Relaxed structures: In0.8125Ga0.1875As/AlAs0.5Sb0.5 on InAs(001)

Each layer is strained to the substrate's lattice, and an alloy is one quasirandom cell.

A superlattice of the two layers (Al24As38Ga5In19Sb10), relaxed in r2SCAN:
96
Lattice="8.6069 0 0 0 8.6069 0 0 0 34.9308" pbc="T T T"
In 8.586 4.317 0.615
In 4.349 0.059 0.721
Ga 4.323 4.254 0.676
In 8.554 8.597 0.705
As 2.237 4.285 2.035
As 6.371 4.381 2.129
As 2.154 0.012 2.169
As 6.442 8.517 2.307
In 2.175 2.191 3.646
In 2.19 6.412 3.614
Ga 6.415 6.402 3.638
In 6.436 2.197 3.666
As 8.513 6.431 5.009
As 0.007 2.158 5.133
As 4.393 6.35 5.125
As 4.302 2.249 5.214
Ga 4.322 4.316 6.594
In 8.593 4.327 6.604
In 4.321 8.583 6.602
In 8.587 8.571 6.604
As 2.257 4.317 8.003
As 6.352 4.303 8.033
As 2.164 8.595 8.124
As 6.442 8.603 8.156
In 2.197 2.196 9.613
In 6.415 2.193 9.627
In 2.197 6.412 9.609
In 6.411 6.411 9.623
As 8.603 2.173 11.105
As 0.005 6.428 11.075
As 4.313 2.255 11.238
As 4.298 6.349 11.207
In 8.588 4.319 12.645
In 4.306 8.585 12.639
In 8.597 8.586 12.597
Ga 4.316 4.324 12.657
As 2.249 4.307 14.05
As 6.355 4.4 14.125
As 2.14 8.602 14.126
As 6.459 8.499 14.156
In 6.422 2.141 15.559
In 2.183 2.173 15.606
In 2.164 6.431 15.623
Ga 6.435 6.457 15.584
As 8.486 6.446 17.035
As 8.584 2.151 17.078
As 4.418 6.468 17.075
As 4.326 2.138 17.166
Al 8.491 4.293 18.345
Al 8.573 0.006 18.376
Al 4.425 4.322 18.391
Al 4.334 8.589 18.445
As 2.125 8.603 19.719
As 6.479 0.009 19.766
Sb 2.136 4.317 19.783
As 6.478 4.289 19.798
Al 6.471 2.134 21.132
Al 6.544 6.466 21.081
Al 2.142 2.028 21.193
Al 2.045 6.59 21.178
As 4.332 2.101 22.5
As 8.584 2.115 22.507
As 8.566 6.499 22.537
Sb 4.327 6.487 22.578
Al 8.6 4.295 23.805
Al 8.504 0.018 23.914
Al 4.306 4.157 23.917
Al 4.423 0.13 24.027
Sb 2.123 0.041 25.421
As 6.502 0.055 25.406
Sb 2.111 4.258 25.423
Sb 6.492 4.272 25.424
Al 6.467 6.594 26.804
Al 6.574 2.035 26.921
Al 2.15 6.459 26.925
Al 2.016 2.142 27.043
Sb 4.336 2.119 28.41
As 8.556 2.099 28.438
Sb 4.349 6.501 28.425
Sb 8.569 6.494 28.436
Al 8.482 4.178 29.809
Al 4.447 4.298 29.917
Al 4.309 0.02 30.036
Al 8.595 0.115 29.959
As 6.472 0.043 31.342
As 2.132 0.062 31.343
Sb 2.121 4.271 31.265
As 6.505 4.265 31.317
Al 6.565 6.455 32.596
Al 6.452 2.158 32.73
Al 2.03 6.552 32.659
Al 2.166 2.089 32.819
Sb 4.315 6.388 34.039
As 8.583 6.489 34.022
As 8.578 2.124 34.06
As 4.343 2.228 34.127
